Relaxed surfaces of Zn2RhFe3O8 (P4332)

Miller indices refer to the conventional cell with roughly a = 8.5 Å. A slab's termination, or an adsorbate's site, needn't be the most stable one. Unless it was free, the lattice is the bulk crystal's, which may come from another functional.

A (100) slab with O2H added as an adsorbate (12 Fe, 1 H, 34 O, 4 Rh and 8 Zn atoms, net moment 57 μB), relaxed in r2SCAN+U with the first 15 atoms held:
59
Lattice="8.4576 0 0 0 8.4576 0 0 0 22.7815" pbc="T T F"
Zn 2.035 6.375 6.676
O 1.124 1.179 6.832
O 0.832 5.102 6.894
O 5.346 5.446 6.92
O 7.308 7.21 6.902
Rh 3.131 1.126 7.011
O 2.952 3.111 6.955
O 3.352 7.528 6.966
O 5.154 0.887 7.054
Fe 1.012 3.056 7.098
O 7.495 3.31 7.148
Fe 7.245 5.247 7.116
Fe 5.417 7.389 7.081
Zn 8.411 0.028 7.839
Zn 4.207 4.231 7.897
O 3.236 0.972 8.972
Fe 5.307 1.113 8.961
O 1.163 7.296 8.998
O 7.321 1.121 9.115
O 5.319 3.126 9.141
O 0.949 3.277 9.075
O 7.474 5.219 9.095
O 3.05 5.399 9.139
Fe 3.194 7.407 9.145
O 5.203 7.508 9.062
Rh 7.376 3.182 9.15
Fe 1.035 5.284 9.192
Zn 2.119 2.122 10.124
Zn 6.328 6.377 10.187
Fe 7.429 1.032 11.075
O 5.384 1.184 11.132
Fe 5.251 3.191 11.106
Rh 1.039 7.4 11.131
O 3.109 7.356 11.124
O 0.985 0.976 11.222
O 3.236 3.279 11.221
O 1.124 5.346 11.154
O 7.277 3.071 11.277
O 5.196 5.206 11.287
Fe 3.138 5.345 11.304
O 7.467 7.485 11.289
Zn 4.244 0.007 12.345
Zn 0.027 4.27 12.421
O 0.867 7.501 13.087
O 7.559 0.861 13.18
Fe 1.191 1.008 13.246
Fe 3.023 3.174 13.191
O 3.314 5.129 13.214
Rh 5.349 5.403 13.241
O 5.081 3.327 13.311
O 5.542 7.379 13.323
Fe 7.463 7.385 13.306
O 3.09 1.207 13.357
O 1.117 2.972 13.385
O 7.344 5.534 13.35
Zn 6.295 2.056 13.523
O 7.625 7.514 15.127
O 0.232 8.432 15.458
H 8.197 0.639 15.961

A (100) slab with O2H added as an adsorbate (12 Fe, 1 H, 34 O, 4 Rh and 8 Zn atoms, net moment 59 μB), relaxed in r2SCAN+U with the first 15 atoms held:
59
Lattice="8.4576 0 0 0 8.4576 0 0 0 22.7815" pbc="T T F"
Zn 2.035 6.375 6.676
O 1.124 1.179 6.832
O 0.832 5.102 6.894
O 5.346 5.446 6.92
O 7.308 7.21 6.902
Rh 3.131 1.126 7.011
O 2.952 3.111 6.955
O 3.352 7.528 6.966
O 5.154 0.887 7.054
Fe 1.012 3.056 7.098
O 7.495 3.31 7.148
Fe 7.245 5.247 7.116
Fe 5.417 7.389 7.081
Zn 8.411 0.028 7.839
Zn 4.207 4.231 7.897
O 3.242 0.973 8.971
Fe 5.321 1.111 8.961
O 1.146 7.31 9.041
O 7.329 1.121 9.135
O 5.318 3.121 9.142
O 0.949 3.28 9.074
O 7.47 5.22 9.095
O 3.039 5.406 9.118
Fe 3.206 7.415 9.14
O 5.213 7.502 9.061
Rh 7.374 3.177 9.15
Fe 1.022 5.284 9.185
Zn 2.132 2.136 10.108
Zn 6.356 6.4 10.213
Fe 7.394 0.98 11.119
O 5.379 1.164 11.119
Fe 5.266 3.17 11.116
O 1.129 5.36 11.142
Rh 1.073 7.403 11.132
O 3.129 7.353 11.107
O 0.987 0.982 11.197
O 3.25 3.284 11.215
O 7.278 3.044 11.265
O 5.205 5.197 11.279
Fe 3.162 5.337 11.258
O 7.516 7.491 11.303
Zn 4.221 0.048 12.353
Zn 8.443 4.29 12.371
Fe 1.175 1.146 13.155
Fe 3.043 3.205 13.191
O 3.219 5.174 13.196
Rh 5.264 5.37 13.241
O 0.998 7.508 13.162
O 7.638 0.922 13.286
O 3.058 1.245 13.343
O 1.132 3.056 13.343
O 5.086 3.311 13.296
O 5.398 7.35 13.326
O 7.261 5.371 13.405
Fe 7.318 7.293 13.526
Zn 6.49 2.247 13.607
H 1.607 6.896 13.61
O 7.622 7.505 15.457
O 0.318 7.019 15.819

A (100) slab with O2H added as an adsorbate (12 Fe, 1 H, 34 O, 4 Rh and 8 Zn atoms, net moment 59 μB), relaxed in r2SCAN+U with the first 15 atoms held:
59
Lattice="8.4576 0 0 0 8.4576 0 0 0 22.7815" pbc="T T F"
Zn 2.035 6.375 6.676
O 1.124 1.179 6.832
O 0.832 5.102 6.894
O 5.346 5.446 6.92
O 7.308 7.21 6.902
Rh 3.131 1.126 7.011
O 2.952 3.111 6.955
O 3.352 7.528 6.966
O 5.154 0.887 7.054
Fe 1.012 3.056 7.098
O 7.495 3.31 7.148
Fe 7.245 5.247 7.116
Fe 5.417 7.389 7.081
Zn 8.411 0.028 7.839
Zn 4.207 4.231 7.897
O 3.239 0.97 8.97
Fe 5.312 1.111 8.96
O 1.151 7.304 9.028
O 7.322 1.12 9.127
O 5.317 3.122 9.146
Rh 7.373 3.178 9.149
O 0.947 3.282 9.074
O 7.472 5.218 9.097
O 3.044 5.403 9.127
Fe 3.203 7.406 9.143
O 5.21 7.503 9.061
Fe 1.031 5.286 9.189
Zn 2.134 2.139 10.103
Zn 6.344 6.39 10.197
Fe 7.393 1.014 11.1
O 5.379 1.166 11.13
Fe 5.248 3.173 11.116
O 1.132 5.357 11.15
Rh 1.076 7.406 11.136
O 3.134 7.357 11.114
O 0.977 0.986 11.179
O 3.241 3.287 11.219
O 7.272 3.05 11.268
O 5.201 5.204 11.291
Fe 3.148 5.348 11.297
O 7.508 7.501 11.285
Zn 4.222 0.026 12.376
Zn 0.012 4.263 12.377
Fe 1.186 1.086 13.138
O 0.993 7.555 13.145
Fe 3.026 3.191 13.198
O 3.257 5.147 13.22
Rh 5.287 5.37 13.25
O 7.616 0.918 13.331
O 5.081 3.32 13.298
O 5.453 7.355 13.342
O 3.08 1.243 13.355
O 1.127 3.022 13.357
O 7.29 5.39 13.374
Fe 7.384 7.301 13.365
Zn 6.449 2.223 13.593
H 1.184 6.971 14.281
O 0.898 6.747 15.358
O 8.102 7.155 15.386

A (100) slab with O2H added as an adsorbate (12 Fe, 1 H, 34 O, 4 Rh and 8 Zn atoms, net moment 59 μB), relaxed in r2SCAN+U with the first 15 atoms held:
59
Lattice="8.4576 0 0 0 8.4576 0 0 0 22.7815" pbc="T T F"
Zn 2.035 6.375 6.676
O 1.124 1.179 6.832
O 0.832 5.102 6.894
O 5.346 5.446 6.92
O 7.308 7.21 6.902
Rh 3.131 1.126 7.011
O 2.952 3.111 6.955
O 3.352 7.528 6.966
O 5.154 0.887 7.054
Fe 1.012 3.056 7.098
O 7.495 3.31 7.148
Fe 7.245 5.247 7.116
Fe 5.417 7.389 7.081
Zn 8.411 0.028 7.839
Zn 4.207 4.231 7.897
O 3.244 0.975 8.97
Fe 5.33 1.105 8.966
O 1.166 7.29 8.972
O 7.333 1.124 9.135
O 5.323 3.126 9.137
Rh 7.379 3.182 9.15
O 0.952 3.279 9.075
O 7.468 5.221 9.095
O 3.051 5.395 9.148
Fe 3.196 7.417 9.132
O 5.209 7.502 9.061
Fe 1.019 5.288 9.192
Zn 2.113 2.113 10.128
Zn 6.35 6.4 10.201
Fe 7.445 0.999 11.125
O 5.384 1.173 11.12
Fe 5.267 3.162 11.096
O 3.13 7.347 11.106
Rh 1.067 7.399 11.119
O 1.003 0.969 11.235
O 3.249 3.279 11.209
O 1.123 5.336 11.162
O 7.281 3.069 11.265
O 5.208 5.203 11.299
Fe 3.128 5.338 11.253
O 7.519 7.479 11.281
Zn 4.234 0.016 12.339
Zn 0.02 4.249 12.426
O 0.986 7.5 13.054
O 7.581 0.933 13.192
Fe 3.034 3.151 13.168
O 3.347 5.15 13.19
Rh 5.308 5.407 13.247
Fe 1.196 0.992 13.316
O 5.081 3.339 13.318
O 5.481 7.33 13.296
O 3.116 1.227 13.357
O 1.159 3.004 13.399
O 7.259 5.381 13.449
Fe 7.516 7.333 13.502
Zn 6.391 2.172 13.571
O 7.954 7.798 15.349
O 0.627 0.266 15.354
H 0.325 0.916 16.002

A (100) slab with O2H added as an adsorbate (12 Fe, 1 H, 34 O, 4 Rh and 8 Zn atoms, net moment 61 μB), relaxed in r2SCAN+U with the first 15 atoms held:
59
Lattice="8.4576 0 0 0 8.4576 0 0 0 22.7815" pbc="T T F"
Zn 2.035 6.375 6.676
O 1.124 1.179 6.832
O 0.832 5.102 6.894
O 5.346 5.446 6.92
O 7.308 7.21 6.902
Rh 3.131 1.126 7.011
O 2.952 3.111 6.955
O 3.352 7.528 6.966
O 5.154 0.887 7.054
Fe 1.012 3.056 7.098
O 7.495 3.31 7.148
Fe 7.245 5.247 7.116
Fe 5.417 7.389 7.081
Zn 8.411 0.028 7.839
Zn 4.207 4.231 7.897
O 3.239 0.97 8.97
Fe 5.31 1.11 8.961
O 1.154 7.301 9.019
O 7.321 1.122 9.123
O 5.317 3.121 9.145
Rh 7.373 3.178 9.149
O 0.947 3.283 9.073
O 7.472 5.217 9.096
O 3.045 5.401 9.131
Fe 3.201 7.406 9.145
O 5.208 7.503 9.06
Fe 1.031 5.287 9.192
Zn 2.134 2.14 10.103
Zn 6.339 6.387 10.194
Fe 7.398 1.018 11.094
O 5.384 1.166 11.131
Fe 5.25 3.173 11.117
Rh 1.076 7.407 11.132
O 3.133 7.356 11.116
O 0.976 0.986 11.176
O 3.244 3.284 11.217
O 1.129 5.356 11.153
O 7.275 3.051 11.268
O 5.202 5.201 11.293
Fe 3.145 5.347 11.299
O 7.508 7.503 11.268
Zn 4.229 0.019 12.376
Zn 0.016 4.256 12.387
Fe 1.189 1.073 13.138
O 0.985 7.552 13.137
Fe 3.031 3.179 13.195
O 3.262 5.139 13.22
O 7.619 0.909 13.345
O 5.084 3.313 13.299
Rh 5.29 5.364 13.252
O 5.462 7.35 13.337
Fe 7.398 7.301 13.338
O 3.084 1.233 13.352
O 1.133 3.013 13.357
O 7.291 5.39 13.379
Zn 6.44 2.203 13.596
H 1.203 6.942 14.394
O 0.917 6.764 15.41
O 8.09 7.068 15.4

A (100) slab with O2H added as an adsorbate (12 Fe, 1 H, 34 O, 4 Rh and 8 Zn atoms, net moment 59 μB), relaxed in r2SCAN+U with the first 15 atoms held:
59
Lattice="8.4576 0 0 0 8.4576 0 0 0 22.7815" pbc="T T F"
Zn 2.035 6.375 6.676
O 1.124 1.179 6.832
O 0.832 5.102 6.894
O 5.346 5.446 6.92
O 7.308 7.21 6.902
Rh 3.131 1.126 7.011
O 2.952 3.111 6.955
O 3.352 7.528 6.966
O 5.154 0.887 7.054
Fe 1.012 3.056 7.098
O 7.495 3.31 7.148
Fe 7.245 5.247 7.116
Fe 5.417 7.389 7.081
Zn 8.411 0.028 7.839
Zn 4.207 4.231 7.897
O 3.239 0.97 8.97
Fe 5.311 1.11 8.961
O 1.153 7.301 9.021
O 7.322 1.121 9.125
O 5.317 3.122 9.145
Rh 7.373 3.178 9.149
O 0.947 3.283 9.073
O 7.472 5.218 9.096
O 3.045 5.401 9.13
Fe 3.201 7.406 9.145
O 5.209 7.503 9.06
Fe 1.031 5.287 9.191
Zn 2.134 2.14 10.103
Zn 6.34 6.387 10.195
Fe 7.396 1.018 11.098
O 5.382 1.166 11.127
Fe 5.249 3.173 11.116
Rh 1.075 7.407 11.135
O 3.132 7.357 11.116
O 0.976 0.986 11.175
O 3.243 3.285 11.216
O 1.13 5.357 11.152
O 7.274 3.051 11.267
O 5.201 5.202 11.292
Fe 3.145 5.347 11.299
O 7.506 7.501 11.276
Zn 4.228 0.022 12.373
Zn 0.015 4.257 12.384
Fe 1.187 1.072 13.136
O 0.986 7.551 13.139
Fe 3.029 3.179 13.194
O 3.26 5.139 13.22
O 7.616 0.914 13.33
O 5.083 3.315 13.299
Rh 5.29 5.365 13.251
Fe 7.392 7.301 13.345
O 5.459 7.351 13.335
O 3.083 1.234 13.351
O 1.132 3.013 13.355
O 7.293 5.391 13.377
Zn 6.444 2.212 13.598
H 1.179 6.916 14.386
O 0.869 6.716 15.395
O 8.081 7.151 15.395

A (100) slab (12 Fe, 32 O, 4 Rh and 8 Zn atoms, net moment 60 μB), relaxed in r2SCAN+U with the first 15 atoms held:
56
Lattice="8.4576 0 0 0 8.4576 0 0 0 22.7815" pbc="T T F"
Zn 2.035 6.375 6.676
O 1.124 1.179 6.832
O 0.832 5.102 6.894
O 5.346 5.446 6.92
O 7.308 7.21 6.902
Rh 3.131 1.126 7.011
O 2.952 3.111 6.955
O 3.352 7.528 6.966
O 5.154 0.887 7.054
Fe 1.012 3.056 7.098
O 7.495 3.31 7.148
Fe 7.245 5.247 7.116
Fe 5.417 7.389 7.081
Zn 8.411 0.028 7.839
Zn 4.207 4.231 7.897
O 3.236 0.971 8.972
Fe 5.301 1.114 8.961
O 1.161 7.295 9
O 7.319 1.126 9.11
O 0.948 3.282 9.073
O 7.474 5.215 9.095
O 3.049 5.397 9.141
Fe 3.194 7.403 9.148
O 5.199 7.508 9.058
O 5.319 3.124 9.151
Rh 7.376 3.18 9.15
Fe 1.035 5.286 9.201
Zn 2.131 2.139 10.111
Zn 6.313 6.368 10.167
Fe 7.41 1.057 11.069
O 5.397 1.169 11.136
Fe 5.251 3.176 11.127
Rh 1.068 7.409 11.126
O 3.125 7.353 11.124
O 0.97 0.987 11.182
O 3.245 3.278 11.219
O 1.123 5.355 11.164
O 7.495 7.512 11.206
O 7.282 3.066 11.278
O 5.206 5.2 11.305
Fe 3.139 5.344 11.316
Zn 4.237 0.002 12.38
Zn 0.033 4.261 12.443
O 0.949 7.538 13.127
Fe 1.197 1.018 13.161
Fe 3.028 3.157 13.195
O 3.286 5.113 13.222
Fe 7.433 7.29 13.182
O 5.09 3.297 13.308
Rh 5.308 5.354 13.265
O 5.493 7.34 13.322
O 7.614 0.872 13.393
O 3.096 1.214 13.358
O 1.137 2.981 13.373
O 7.316 5.413 13.444
Zn 6.414 2.148 13.597
